Relaxed point defects in BeS (F-43m)

Each is one defect in a periodic cell, named by the atoms that it adds and removes. Nearby atoms may have rearranged, and its site needn't be the most stable one. Unless it was free, the lattice is the bulk crystal's, which may come from another functional.

N in place of one S atom (Be64NS63, charge -1), relaxed in r2SCAN:
128
Lattice="-9.7381 0 9.7381 0 9.7381 9.7381 -9.7381 9.7381 0" pbc="T T T"
Be -9.744 7.326 2.441
Be -12.15 9.73 2.442
S -3.645 3.649 3.647
S -6.091 6.095 3.647
S -8.526 8.566 3.608
S -10.912 10.952 3.608
Be -7.319 7.332 4.84
Be -9.744 9.731 4.847
Be -12.144 12.157 4.84
Be -9.741 4.872 4.873
Be -4.871 4.866 4.867
Be -12.173 7.301 4.87
Be -14.603 9.734 4.873
S -6.091 3.649 6.094
S -8.519 6.088 6.086
S -3.652 6.088 6.086
S -10.958 8.52 6.086
S -6.092 8.527 6.079
S -13.39 10.958 6.086
S -8.521 10.957 6.079
S -10.951 13.386 6.079
Be -9.744 2.44 7.328
Be -7.319 4.839 7.333
Be -12.173 4.868 7.304
Be -14.606 7.301 7.303
Be -9.741 7.298 7.3
Be -4.871 7.305 7.306
Be -17.035 9.731 7.328
Be -12.177 9.734 7.3
Be -7.308 9.741 7.298
Be -14.636 12.157 7.333
Be -9.734 12.167 7.298
Be -12.171 14.604 7.306
S -10.957 6.087 8.519
S -6.092 6.08 8.526
S -13.391 8.52 8.519
S -8.523 8.521 8.519
S -3.645 8.527 8.526
S -10.957 10.955 8.519
S -6.085 10.958 8.52
S -13.397 13.386 8.526
S -8.519 13.393 8.52
S -10.951 15.833 8.525
S -8.525 3.61 8.565
S -15.868 10.952 8.565
Be -12.149 2.439 9.733
Be -9.744 4.845 9.733
Be -14.603 4.872 9.735
Be -17.036 7.326 9.732
Be -12.176 7.298 9.735
Be -7.308 7.296 9.743
Be -14.63 9.731 9.732
Be -9.74 9.735 9.737
Be -4.863 9.741 9.743
Be -12.179 12.167 9.743
Be -7.302 12.173 9.737
Be -9.734 14.612 9.743
Be -14.636 14.577 9.753
Be -12.143 17.07 9.753
Be -19.231 9.981 9.984
Be -17.285 11.926 9.983
S -10.912 3.609 10.951
S -13.39 6.088 10.957
S -8.521 6.08 10.956
S -10.957 8.521 10.953
S -6.085 8.521 10.957
S -15.868 8.566 10.95
N -18.259 10.958 10.955
S -13.397 10.957 10.955
S -8.521 10.957 10.955
S -3.645 10.956 10.956
S -15.868 13.347 10.96
S -10.957 13.393 10.957
S -6.085 13.392 10.953
S -13.39 15.826 10.953
S -8.521 15.833 10.956
S -10.912 18.304 10.96
Be -17.285 9.98 11.93
Be -19.234 11.928 11.931
Be -12.144 4.839 12.157
Be -14.636 7.332 12.157
Be -9.734 7.296 12.169
Be -12.179 9.741 12.168
Be -7.302 9.735 12.175
Be -14.63 12.178 12.179
Be -9.74 12.173 12.175
Be -4.863 12.167 12.169
Be -17.035 14.583 12.179
Be -12.177 14.61 12.176
Be -7.308 14.612 12.169
Be -14.603 17.036 12.176
S -15.869 10.961 13.346
S -18.255 13.347 13.346
S -10.951 6.08 13.385
S -13.397 8.527 13.385
S -8.519 8.521 13.391
S -10.957 10.958 13.391
S -6.085 10.955 13.391
S -13.391 13.393 13.392
S -8.523 13.392 13.391
S -15.823 15.825 13.392
S -10.957 15.826 13.392
S -13.39 18.258 13.392
Be -12.171 7.305 14.605
Be -9.733 9.741 14.614
Be -14.636 9.752 14.578
Be -17.036 12.177 14.584
Be -12.176 12.175 14.612
Be -7.308 12.167 14.614
Be -19.461 14.577 14.578
Be -14.607 14.606 14.608
Be -17.039 17.036 14.612
S -10.951 8.527 15.831
S -13.39 10.955 15.824
S -8.521 10.957 15.832
S -15.823 13.393 15.824
S -10.957 13.393 15.825
S -18.261 15.826 15.825
S -13.39 15.825 15.824
S -15.823 18.258 15.825
Be -14.603 12.174 17.038
Be -17.039 14.61 17.038
Be -12.143 9.753 17.071
Be -19.461 17.07 17.071
S -10.912 10.961 18.303
S -13.39 13.392 18.257
S -15.823 15.826 18.257
S -18.255 18.304 18.303

N in place of one S atom (Be64NS63, charge +1), loosely relaxed in r2SCAN:
128
Lattice="-9.7381 0 9.7381 0 9.7381 9.7381 -9.7381 9.7381 0" pbc="T T T"
Be -4.85 7.285 2.461
Be -12.153 9.716 2.46
Be -9.515 11.95 2.51
Be -2.663 5.098 2.712
Be -7.014 9.448 2.741
S -3.618 3.609 3.659
S -6.068 6.07 3.659
S -8.524 8.512 3.67
S -10.913 10.92 3.686
Be -4.854 4.846 4.891
Be -12.167 7.294 4.876
Be -7.281 7.276 4.896
Be -2.411 7.29 4.892
Be -14.602 9.726 4.886
Be -9.733 9.724 4.936
Be -4.841 9.717 4.896
Be -12.13 12.144 4.92
Be -7.291 12.166 4.935
Be -9.709 14.563 4.92
S -6.056 3.628 6.066
S -8.516 6.086 6.069
S -3.632 6.069 6.09
S -10.951 8.497 6.117
S -6.068 8.505 6.095
S -13.401 10.947 6.122
S -8.506 10.941 6.126
S -10.946 13.382 6.124
Be -7.245 4.884 7.239
Be -2.449 9.679 7.24
Be -14.604 7.3 7.312
Be -9.722 7.28 7.322
Be -4.849 7.283 7.319
Be -17.043 9.739 7.335
Be -12.17 9.727 7.325
Be -7.284 9.718 7.329
Be -9.727 12.16 7.341
Be -4.846 12.156 7.322
Be -12.168 14.601 7.341
Be -7.294 14.603 7.325
Be -14.646 12.154 7.365
Be -9.72 17.08 7.365
S -8.476 3.678 8.363
S -10.944 6.046 8.547
S -6.073 6.074 8.516
S -13.398 8.519 8.544
S -8.507 8.501 8.534
S -3.638 8.509 8.516
S -10.952 10.946 8.54
S -6.065 10.943 8.534
S -13.4 13.379 8.542
S -8.511 13.387 8.54
S -10.944 15.835 8.542
S -15.927 10.971 8.613
Be -9.607 4.835 9.629
Be -12.143 7.307 9.739
Be -7.286 7.283 9.744
Be -9.722 9.729 9.742
Be -4.849 9.719 9.744
Be -14.619 9.772 9.74
Be -12.168 12.169 9.75
Be -7.295 12.155 9.743
Be -9.736 14.601 9.749
Be -4.873 14.576 9.738
Be -7.339 17.052 9.739
Be -9.74 0.359 9.838
Be -7.664 2.435 9.837
Be -14.635 14.576 9.754
Be -12.144 17.068 9.754
S -10.426 3.121 10.637
N -9.117 1.814 10.66
S -8.508 6.048 10.953
S -13.369 6.067 10.954
S -15.811 8.509 10.969
S -10.944 8.512 10.961
S -6.07 8.505 10.956
S -8.509 10.944 10.961
S -3.613 10.943 10.953
S -13.391 10.951 10.962
S -15.909 13.34 10.951
S -10.951 13.387 10.961
S -6.076 13.38 10.96
S -13.39 15.825 10.953
S -8.516 15.826 10.961
S -10.905 18.344 10.952
Be -9.714 7.291 12.146
Be -4.858 12.147 12.146
Be -14.618 12.18 12.14
Be -9.747 17.051 12.14
Be -12.161 9.736 12.171
Be -7.286 9.719 12.168
Be -9.73 12.164 12.167
Be -17.021 14.586 12.198
Be -12.175 14.608 12.164
Be -7.301 14.596 12.17
Be -14.597 17.03 12.184
S -10.911 6.055 13.398
S -13.371 8.505 13.398
S -8.507 8.498 13.378
S -10.948 10.946 13.381
S -6.062 10.942 13.378
S -15.814 10.959 13.409
S -18.223 13.348 13.423
S -13.405 13.388 13.371
S -8.51 13.384 13.382
S -15.819 15.819 13.406
S -10.953 15.84 13.371
S -13.384 18.253 13.406
Be -9.722 9.721 14.585
Be -12.178 12.168 14.575
Be -7.287 12.155 14.585
Be -14.6 14.6 14.614
Be -9.734 14.612 14.575
Be -17.031 17.035 14.624
S -10.93 8.493 15.805
S -8.502 10.938 15.79
S -13.387 10.951 15.807
S -10.966 13.402 15.776
S -13.385 15.819 15.835
S -15.825 18.261 15.847
S -15.8 13.385 15.855
S -18.25 15.836 15.86
Be -9.74 12.173 16.942
Be -12.161 14.594 17.033
S -10.98 10.91 18.101
S -13.348 13.379 18.284
S -15.822 15.833 18.282
S -18.273 18.363 18.351
Be -12.141 12.039 19.366

Ge in place of one S atom (Be27GeS26, charge +2), relaxed in r2SCAN:
54
Lattice="-7.3036 0 7.3036 0 7.3036 7.3036 -7.3036 7.3036 0" pbc="T T T"
Be -2.467 0.038 2.446
Be -4.864 2.434 2.44
Be -7.268 4.825 2.448
Be -2.434 4.873 2.448
Be -0.2 2.67 2.496
Be -4.667 7.07 2.498
S -8.514 8.532 3.647
S -3.648 3.651 3.657
S -6.076 6.064 3.66
Be -2.422 2.464 4.873
Be -4.842 4.87 4.879
Be -0.02 4.87 4.876
Be -7.288 7.31 4.893
Be -2.443 7.276 4.871
Be -4.88 9.733 4.891
S -6.108 3.655 6.086
S -8.514 6.093 6.059
S -3.647 6.085 6.102
S -10.949 8.499 6.085
S -6.084 8.523 6.081
S -8.52 10.961 6.1
Be -4.565 2.742 6.981
Be -0.295 7 6.975
Be -7.313 4.915 7.317
Be -2.43 4.872 7.292
Be -9.695 7.292 7.319
Be -4.875 7.318 7.318
Be -7.29 9.73 7.318
Be -2.472 9.754 7.318
Be -4.856 12.129 7.315
S -8.58 3.719 8.48
S -10.897 6.025 8.479
S -6.09 6.1 8.513
S -8.51 8.516 8.512
S -3.653 8.529 8.515
S -6.076 10.946 8.517
S -10.974 10.939 8.556
S -8.491 13.417 8.554
Ge -13.396 8.516 8.985
Be -4.9 4.917 9.75
Be -7.302 7.306 9.742
Be -9.7 9.702 9.746
S -10.957 8.514 10.948
S -6.083 8.522 10.94
S -8.516 10.945 10.944
S -10.954 13.399 10.945
S -8.518 6.091 10.96
S -13.395 10.977 10.96
Be -4.878 7.319 12.136
Be -7.286 9.725 12.138
Be -9.734 12.173 12.166
S -8.522 8.547 13.386
S -10.957 10.951 13.36
S -13.361 13.389 13.385

Ge in place of one S atom (Be27GeS26, charge +4), loosely relaxed in r2SCAN:
54
Lattice="-7.3036 0 7.3036 0 7.3036 7.3036 -7.3036 7.3036 0" pbc="T T T"
Be -2.464 2.498 0.083
Be -4.804 4.837 0.078
Be -2.465 0.077 2.49
Be -4.832 2.467 2.478
Be -7.219 4.827 2.491
Be -2.416 4.883 2.467
Be -0.233 2.734 2.73
Be -4.575 7.064 2.72
S -3.607 3.687 3.675
S -6.06 6.124 3.679
S -8.472 8.539 3.676
Be -4.81 0.065 4.839
Be -7.227 2.491 4.83
Be -2.419 2.471 4.878
Be -9.692 4.914 4.909
Be -4.826 4.871 4.871
Be -7.256 7.344 4.949
Be -4.85 9.767 4.959
S -6.065 3.693 6.108
S -8.481 6.122 6.109
S -3.565 6.133 6.124
S -10.912 8.536 6.11
S -6.046 8.556 6.123
S -8.474 11.03 6.127
Be -1.208 6.197 6.241
Be -4.598 2.702 7.071
Be -7.26 4.951 7.341
Be -9.655 7.342 7.341
Be -4.847 7.382 7.385
Be -7.226 9.753 7.382
Be -9.803 12.085 7.384
Ge -14.198 7.694 7.68
S -8.472 3.691 8.535
S -10.912 6.126 8.534
S -6.049 6.133 8.545
S -8.475 8.554 8.546
S -8.482 13.424 8.538
S -3.621 8.569 8.56
S -10.964 10.95 8.592
S -6.035 10.979 8.557
Be -4.855 4.961 9.766
Be -7.233 7.373 9.757
Be -9.649 9.754 9.758
S -8.479 6.132 11.02
S -10.955 8.597 10.952
S -6.042 8.557 10.977
S -13.327 10.977 10.968
S -8.491 10.989 10.977
S -10.916 13.419 10.977
Be -9.786 7.397 12.1
Be -14.524 12.143 12.14
S -8.49 8.55 13.424
S -10.914 10.991 13.41
S -13.354 13.421 13.43

Ge in place of one S atom (Be27GeS26, charge +3, atomic moments summing to 0.6 μB), relaxed in r2SCAN:
54
Lattice="-7.3036 0 7.3036 0 7.3036 7.3036 -7.3036 7.3036 0" pbc="T T T"
Be -2.482 2.461 0.021
Be -4.815 4.81 0.073
Be -2.47 0.084 2.472
Be -4.844 2.438 2.463
Be -7.233 4.791 2.492
Be -2.391 4.848 2.466
Be -4.685 7.042 2.602
Be -0.249 2.76 2.717
S -3.61 3.644 3.671
S -6.068 6.034 3.711
S -8.455 8.52 3.655
Be -4.837 0.088 4.847
Be -4.824 4.836 4.906
Be -9.722 4.897 4.886
Be -0.038 4.871 4.858
Be -7.255 7.303 4.936
Be -4.878 9.743 4.902
Be -9.701 9.766 4.89
S -6.094 3.641 6.104
S -8.497 6.094 6.093
S -3.633 6.109 6.088
S -10.915 8.526 6.117
S -6.063 8.535 6.099
S -8.479 10.977 6.108
Be -0.618 6.91 6.7
Be -4.576 2.74 7.05
Be -2.451 4.852 7.248
Be -7.274 4.914 7.331
Be -9.665 7.303 7.343
Be -4.861 7.329 7.33
Be -7.265 9.727 7.34
Ge -13.678 7.747 8.305
S -8.494 3.649 8.501
S -10.879 6.04 8.525
S -6.075 6.118 8.523
S -8.498 8.537 8.532
S -3.641 8.544 8.527
S -6.057 10.949 8.539
S -10.928 11.011 8.549
S -8.427 13.482 8.57
Be -4.868 4.963 9.746
Be -7.278 7.331 9.745
Be -9.704 9.734 9.733
S -11.03 8.555 10.876
S -8.528 10.973 10.948
S -8.509 6.117 10.97
S -6.075 8.542 10.959
S -13.362 11.022 10.98
S -10.939 13.433 10.972
Be -9.832 7.337 12.083
Be -7.288 9.755 12.128
S -8.636 8.597 13.276
S -10.962 10.982 13.378
S -13.35 13.513 13.507

Ge in place of one S atom (Be64GeS63, charge -2), relaxed in r2SCAN:
128
Lattice="-9.7381 0 9.7381 0 9.7381 9.7381 -9.7381 9.7381 0" pbc="T T T"
Be -4.858 2.433 2.434
Be -0.009 2.438 2.444
Be -7.304 4.879 2.434
Be -9.737 7.331 2.432
Be -12.143 9.739 2.433
Be -7.303 9.732 2.434
S -3.654 3.657 3.654
S -6.085 6.088 3.652
S -8.517 8.494 3.678
S -10.988 10.964 3.684
Be -9.737 9.739 4.839
Be -7.303 2.434 4.88
Be -9.744 4.87 4.874
Be -4.872 4.868 4.865
Be -7.325 7.303 4.868
Be -12.177 12.154 4.872
S -6.083 3.658 6.083
S -8.524 6.089 6.085
S -3.652 6.091 6.085
S -10.956 8.52 6.087
S -6.085 8.522 6.084
S -13.39 10.951 6.085
S -8.523 10.957 6.082
S -10.958 13.395 6.087
Be -9.733 2.429 7.337
Be -12.17 4.864 7.306
Be -7.323 4.872 7.3
Be -9.744 7.297 7.3
Be -4.872 7.309 7.305
Be -17.043 9.739 7.334
Be -12.175 9.728 7.3
Be -7.304 9.738 7.292
Be -14.602 12.154 7.298
Be -9.738 12.172 7.292
Be -12.169 14.605 7.305
S -8.511 3.682 8.491
S -10.955 6.085 8.521
S -6.083 6.09 8.516
S -13.389 8.52 8.519
S -8.521 8.521 8.519
S -3.652 8.521 8.517
S -15.791 10.965 8.487
S -10.956 10.956 8.52
S -6.086 10.956 8.519
S -13.388 13.396 8.516
S -8.521 13.391 8.519
S -10.958 15.826 8.517
Be -12.139 2.43 9.742
Be -7.293 2.439 9.729
Be -9.734 4.834 9.742
Be -14.602 4.871 9.731
Be -17.043 7.331 9.739
Be -12.175 7.297 9.731
Be -7.303 7.291 9.737
Be -14.637 9.739 9.739
Be -9.741 9.733 9.734
Be -4.858 9.737 9.738
Be -12.183 12.172 9.737
Be -7.3 12.174 9.734
Be -9.739 14.617 9.737
Be -9.741 19.467 9.736
Be -14.604 14.61 9.757
Be -12.174 17.04 9.758
S -15.795 13.421 10.945
S -10.985 18.231 10.95
S -10.985 3.682 10.964
S -13.391 6.089 10.95
S -8.52 6.084 10.955
S -15.796 8.494 10.958
S -10.955 8.522 10.954
S -6.086 8.521 10.955
Ge -18.261 10.966 10.951
S -13.393 10.957 10.953
S -8.521 10.957 10.955
S -3.649 10.956 10.956
S -10.956 13.392 10.954
S -6.086 13.391 10.954
S -13.39 15.826 10.958
S -8.521 15.827 10.954
Be -12.176 4.872 12.152
Be -14.606 7.303 12.151
Be -9.738 7.292 12.172
Be -12.184 9.738 12.172
Be -7.3 9.733 12.175
Be -14.639 12.168 12.168
Be -9.741 12.174 12.175
Be -17.045 14.573 12.169
Be -12.177 14.609 12.179
Be -14.604 17.035 12.179
S -10.959 6.091 13.392
S -13.39 8.521 13.39
S -8.521 8.522 13.389
S -15.8 10.951 13.413
S -10.956 10.957 13.39
S -6.086 10.956 13.389
S -18.268 13.42 13.418
S -13.389 13.39 13.389
S -8.521 13.391 13.389
S -15.825 15.824 13.389
S -10.956 15.823 13.39
S -13.391 18.258 13.391
Be -12.17 7.308 14.603
Be -9.738 9.737 14.618
Be -14.608 9.76 14.605
Be -17.046 12.168 14.574
Be -12.177 12.176 14.613
Be -19.456 14.61 14.609
Be -14.608 14.602 14.605
Be -17.035 17.036 14.61
Be -12.172 17.039 14.606
Be -14.604 19.467 14.61
S -10.958 8.52 15.823
S -13.391 10.959 15.823
S -8.519 10.956 15.827
S -15.825 13.39 15.823
S -10.954 13.389 15.825
S -18.255 15.826 15.824
S -13.39 15.823 15.824
S -15.824 18.258 15.823
Be -12.172 9.76 17.041
Be -14.602 12.177 17.036
Be -17.035 14.609 17.036
Be -19.456 17.04 17.039
Be -14.607 17.039 17.042
S -10.981 10.949 18.233
S -18.264 18.23 18.229
S -13.389 13.389 18.259
S -15.824 15.823 18.258

Ge in place of one S atom (Be64GeS63), relaxed in r2SCAN:
128
Lattice="-9.7381 0 9.7381 0 9.7381 9.7381 -9.7381 9.7381 0" pbc="T T T"
Be -2.408 0.045 2.441
Be -4.863 2.444 2.438
Be -7.292 4.872 2.438
Be -2.45 4.884 2.442
Be -9.692 7.327 2.442
Be -4.852 7.285 2.441
Be -0.083 2.538 2.55
Be -7.205 9.64 2.553
S -3.658 3.662 3.67
S -6.078 6.082 3.67
S -8.502 8.48 3.725
S -10.995 10.977 3.722
Be -4.869 4.869 4.884
Be -7.292 7.281 4.908
Be -2.436 7.302 4.883
Be -9.733 9.742 4.889
Be -4.849 9.728 4.908
Be -12.192 12.185 4.907
Be -7.307 12.167 4.888
Be -9.748 14.628 4.91
S -6.09 3.651 6.095
S -8.528 6.081 6.094
S -3.653 6.088 6.115
S -10.961 8.517 6.091
S -6.076 8.511 6.124
S -13.397 10.95 6.094
S -8.521 10.958 6.112
S -10.969 13.404 6.125
Be -7.316 4.874 7.29
Be -9.742 7.301 7.308
Be -4.863 7.296 7.336
Be -12.173 9.731 7.308
Be -7.301 9.735 7.321
Be -14.603 12.162 7.291
Be -9.741 12.174 7.322
Be -12.181 14.613 7.338
S -8.573 3.667 8.464
S -10.964 6.087 8.517
S -6.099 6.066 8.538
S -13.39 8.514 8.517
S -8.524 8.515 8.532
S -3.632 8.532 8.537
S -15.816 10.905 8.467
S -10.964 10.954 8.533
S -6.078 10.96 8.532
S -13.413 13.38 8.54
S -8.518 13.399 8.532
S -10.946 15.847 8.538
Be -7.349 2.397 9.47
Be -12.165 2.457 9.749
Be -14.598 4.873 9.739
Be -17.016 7.306 9.748
Be -12.179 7.295 9.74
Be -7.311 7.295 9.748
Be -9.742 9.734 9.743
Be -4.86 9.744 9.747
Be -12.181 12.164 9.748
Be -7.299 12.175 9.742
Be -14.652 14.562 9.747
Be -9.731 14.615 9.747
Be -12.126 17.088 9.746
Be -9.767 4.868 9.753
Be -14.608 9.706 9.753
S -13.39 15.826 10.943
S -10.994 3.694 10.978
S -13.389 6.087 10.965
S -8.538 6.082 10.957
S -15.784 8.481 10.978
S -10.962 8.517 10.955
S -6.083 8.52 10.953
S -13.398 10.939 10.956
S -8.521 10.957 10.956
S -3.644 10.973 10.956
S -15.961 13.255 10.957
S -10.958 13.394 10.953
S -6.08 13.397 10.955
S -8.504 15.833 10.956
S -10.82 18.394 10.956
Ge -18.282 10.929 11.214
Be -7.353 4.844 12.183
Be -9.75 7.298 12.178
Be -12.178 9.724 12.178
Be -7.301 9.735 12.167
Be -14.633 12.12 12.183
Be -9.74 12.173 12.167
Be -12.177 14.61 12.165
Be -14.602 17.037 12.165
S -10.964 6.094 13.409
S -13.386 8.513 13.408
S -8.522 8.519 13.381
S -10.959 10.955 13.381
S -6.083 10.958 13.382
S -13.409 13.386 13.362
S -8.519 13.394 13.382
S -15.829 15.808 13.361
S -10.951 15.843 13.363
S -13.371 18.266 13.362
S -15.784 10.937 13.464
S -18.277 13.438 13.468
Be -7.304 7.286 14.584
Be -9.744 9.73 14.594
Be -4.854 9.736 14.583
Be -12.19 12.169 14.584
Be -7.299 12.175 14.594
Be -14.612 14.601 14.592
Be -9.738 14.619 14.584
Be -12.167 17.045 14.592
S -10.955 8.523 15.831
S -13.383 10.961 15.832
S -8.521 10.955 15.795
S -15.817 13.397 15.831
S -10.977 13.41 15.779
S -18.254 15.833 15.832
S -13.39 15.825 15.804
S -15.803 18.238 15.778
Be -12.177 9.75 17.028
Be -7.285 9.709 16.968
Be -14.603 12.175 17.045
Be -9.764 12.188 16.969
Be -17.036 14.608 17.045
Be -12.179 14.611 17.029
Be -19.465 17.035 17.028
Be -14.6 17.033 17.029
S -10.969 10.998 18.2
S -18.215 18.243 18.198
S -13.386 13.398 18.256
S -15.815 15.826 18.256
Be -9.659 9.81 19.228

Ge in place of one S atom (Be64GeS63, charge -1, atomic moments summing to 0.6 μB), loosely relaxed in r2SCAN:
128
Lattice="-9.7381 0 9.7381 0 9.7381 9.7381 -9.7381 9.7381 0" pbc="T T T"
Be -4.861 2.435 2.433
Be -7.301 4.874 2.433
Be -9.724 7.329 2.431
Be -12.141 9.753 2.43
Be -0.031 2.508 2.497
Be -7.249 9.684 2.499
S -3.658 3.657 3.66
S -6.084 6.082 3.66
S -8.511 8.485 3.697
S -10.984 10.973 3.691
Be -4.872 4.865 4.875
Be -7.31 7.292 4.886
Be -2.433 7.306 4.873
Be -9.734 9.741 4.858
Be -4.859 9.745 4.887
Be -12.18 12.167 4.884
Be -9.731 14.62 4.89
S -6.091 3.65 6.09
S -8.528 6.083 6.091
S -3.653 6.088 6.097
S -10.958 8.52 6.086
S -6.084 8.518 6.104
S -13.394 10.951 6.091
S -8.521 10.958 6.092
S -10.961 13.396 6.105
Be -7.32 4.871 7.299
Be -9.745 7.301 7.302
Be -4.87 7.302 7.319
Be -12.174 9.73 7.303
Be -7.305 9.739 7.305
Be -14.607 12.157 7.301
Be -9.736 12.17 7.306
Be -12.176 14.606 7.319
S -8.543 3.673 8.485
S -10.961 6.089 8.517
S -6.094 6.082 8.529
S -13.39 8.518 8.517
S -8.524 8.52 8.524
S -3.648 8.527 8.527
S -15.814 10.939 8.491
S -10.96 10.954 8.524
S -6.082 10.96 8.524
S -13.398 13.384 8.53
S -8.518 13.394 8.524
S -10.952 15.829 8.526
Be -7.325 2.43 9.624
Be -12.149 2.442 9.744
Be -14.599 4.871 9.735
Be -9.753 4.856 9.747
Be -17.029 7.318 9.742
Be -12.178 7.297 9.735
Be -7.309 7.297 9.744
Be -14.623 9.722 9.747
Be -9.741 9.734 9.739
Be -4.86 9.743 9.743
Be -12.18 12.165 9.744
Be -7.3 12.174 9.738
Be -9.732 14.613 9.743
Be -14.623 14.592 9.756
Be -12.159 17.054 9.754
S -15.853 13.367 10.948
S -10.931 18.282 10.938
S -10.99 3.693 10.971
S -13.389 6.088 10.958
S -8.528 6.083 10.956
S -15.787 8.484 10.97
S -10.96 8.519 10.954
S -6.084 8.522 10.955
S -13.399 10.949 10.955
S -8.521 10.957 10.955
S -3.643 10.964 10.955
S -10.957 13.392 10.955
S -6.082 13.394 10.954
S -13.391 15.825 10.956
S -8.514 15.832 10.954
Ge -18.284 10.929 11.071
Be -12.182 4.879 12.168
Be -14.597 7.292 12.167
Be -9.741 7.297 12.173
Be -12.18 9.734 12.172
Be -7.301 9.735 12.172
Be -14.634 12.154 12.175
Be -9.74 12.173 12.172
Be -17.057 14.585 12.176
Be -12.176 14.609 12.175
Be -14.602 17.039 12.175
S -10.959 6.095 13.399
S -13.386 8.519 13.397
S -8.52 8.52 13.387
S -15.787 10.946 13.438
S -10.958 10.957 13.387
S -6.083 10.957 13.387
S -18.265 13.439 13.445
S -13.398 13.391 13.38
S -8.521 13.393 13.387
S -15.822 15.821 13.381
S -10.955 15.833 13.379
S -13.378 18.263 13.379
Be -9.738 9.736 14.606
Be -17.042 12.17 14.598
Be -12.182 12.174 14.6
Be -7.305 12.17 14.605
Be -14.608 14.604 14.602
Be -9.743 14.613 14.599
Be -17.037 17.032 14.6
Be -12.17 17.042 14.601
Be -14.597 19.469 14.598
S -10.954 8.523 15.825
S -13.387 10.961 15.828
S -8.521 10.956 15.817
S -15.819 13.394 15.827
S -10.965 13.4 15.806
S -18.253 15.829 15.828
S -13.389 15.825 15.816
S -15.813 18.251 15.805
Be -12.177 9.752 17.035
Be -14.601 12.177 17.041
Be -9.752 12.175 17.027
Be -17.034 14.608 17.041
Be -12.175 14.607 17.037
Be -19.462 17.034 17.033
Be -14.604 17.036 17.036
Be -17.035 19.461 17.026
S -10.978 10.966 18.216
S -18.244 18.23 18.211
S -13.386 13.394 18.258
S -15.817 15.824 18.256
Be -9.705 9.754 19.355

Ge in place of one S atom (Be64GeS63, charge +1, atomic moments summing to 0.6 μB), relaxed in r2SCAN:
128
Lattice="-9.7381 0 9.7381 0 9.7381 9.7381 -9.7381 9.7381 0" pbc="T T T"
Be -4.873 2.443 2.44
Be -7.292 4.861 2.441
Be -2.466 4.905 2.441
Be -9.713 7.276 2.449
Be -4.837 7.271 2.446
Be -7.146 9.589 2.499
S -3.654 3.661 3.662
S -6.075 6.078 3.666
S -8.51 8.487 3.686
S -10.957 10.956 3.657
Be -2.443 2.458 4.886
Be -9.732 4.864 4.866
Be -4.863 4.87 4.881
Be -0.009 4.886 4.882
Be -12.17 7.303 4.866
Be -7.279 7.278 4.899
Be -2.432 7.302 4.879
Be -9.724 9.735 4.891
Be -4.848 9.726 4.889
Be -7.307 12.16 4.867
S -6.089 3.651 6.098
S -8.52 6.083 6.095
S -3.651 6.089 6.101
S -10.953 8.524 6.084
S -6.078 8.517 6.101
S -13.388 10.957 6.089
S -8.518 10.958 6.091
S -10.955 13.397 6.096
Be -4.845 2.443 7.287
Be -7.299 4.893 7.287
Be -9.735 7.31 7.304
Be -4.863 7.303 7.311
Be -0.003 7.286 7.286
Be -12.163 9.737 7.306
Be -7.297 9.737 7.31
Be -2.455 9.736 7.283
Be -9.736 12.174 7.311
Be -4.875 12.169 7.294
Be -12.169 14.612 7.307
Be -7.304 14.599 7.297
S -8.55 3.655 8.527
S -10.959 6.099 8.509
S -6.089 6.087 8.532
S -13.384 8.523 8.514
S -8.521 8.526 8.521
S -3.647 8.524 8.527
S -15.833 10.927 8.536
S -10.953 10.955 8.523
S -6.084 10.96 8.521
S -13.388 13.389 8.531
S -8.517 13.392 8.522
S -10.952 15.829 8.527
Be -7.004 2.746 9.431
Be -0.142 9.619 9.558
Be -4.846 4.891 9.735
Be -12.174 7.303 9.741
Be -7.307 7.319 9.743
Be -2.44 7.296 9.725
Be -9.736 9.738 9.743
Be -4.872 9.743 9.737
Be -12.158 12.165 9.745
Be -7.301 12.172 9.739
Be -2.465 12.188 9.737
Be -9.731 14.601 9.739
Be -4.871 14.606 9.736
Be -7.287 17.015 9.745
Be -9.763 4.913 9.757
Be -14.569 9.71 9.767
S -11.026 3.726 10.935
S -13.393 6.089 10.954
S -8.53 6.105 10.958
S -15.76 8.456 10.951
S -10.957 8.522 10.956
S -6.084 8.528 10.956
S -13.376 10.947 10.96
S -8.519 10.958 10.956
S -3.656 10.967 10.957
S -15.837 13.379 10.988
S -10.951 13.391 10.957
S -6.083 13.393 10.955
S -13.384 15.83 10.959
S -8.511 15.819 10.959
S -10.937 18.273 10.981
Ge -18.402 10.776 11.239
Be -9.882 2.609 12.196
Be -7.337 4.899 12.186
Be -9.75 7.313 12.183
Be -4.872 7.31 12.17
Be -12.164 9.723 12.185
Be -7.306 9.741 12.171
Be -2.458 9.755 12.177
Be -14.581 12.132 12.191
Be -9.734 12.167 12.172
Be -12.165 14.6 12.171
S -10.964 6.094 13.399
S -13.383 8.511 13.403
S -8.522 8.525 13.389
S -15.792 10.939 13.416
S -10.954 10.955 13.389
S -6.085 10.959 13.39
S -18.271 13.412 13.399
S -13.389 13.389 13.384
S -8.518 13.391 13.39
S -15.824 15.829 13.384
S -10.952 15.821 13.391
S -13.39 18.264 13.389
Be -7.308 7.304 14.601
Be -9.747 9.729 14.598
Be -4.871 9.741 14.602
Be -12.173 12.164 14.603
Be -7.302 12.172 14.597
Be -14.608 14.602 14.602
S -10.956 8.522 15.832
S -13.389 10.956 15.824
S -8.524 10.956 15.812
S -15.829 13.388 15.812
S -10.955 13.392 15.818
S -18.258 15.827 15.824
S -13.39 15.827 15.816
S -15.823 18.262 15.819
Be -7.322 9.728 17.005
Be -9.749 12.156 17.006
Be -12.177 14.608 17.035
Be -14.605 17.037 17.037
S -10.983 10.975 18.233
S -13.402 13.396 18.245
S -15.824 15.819 18.248
S -18.247 18.248 18.246
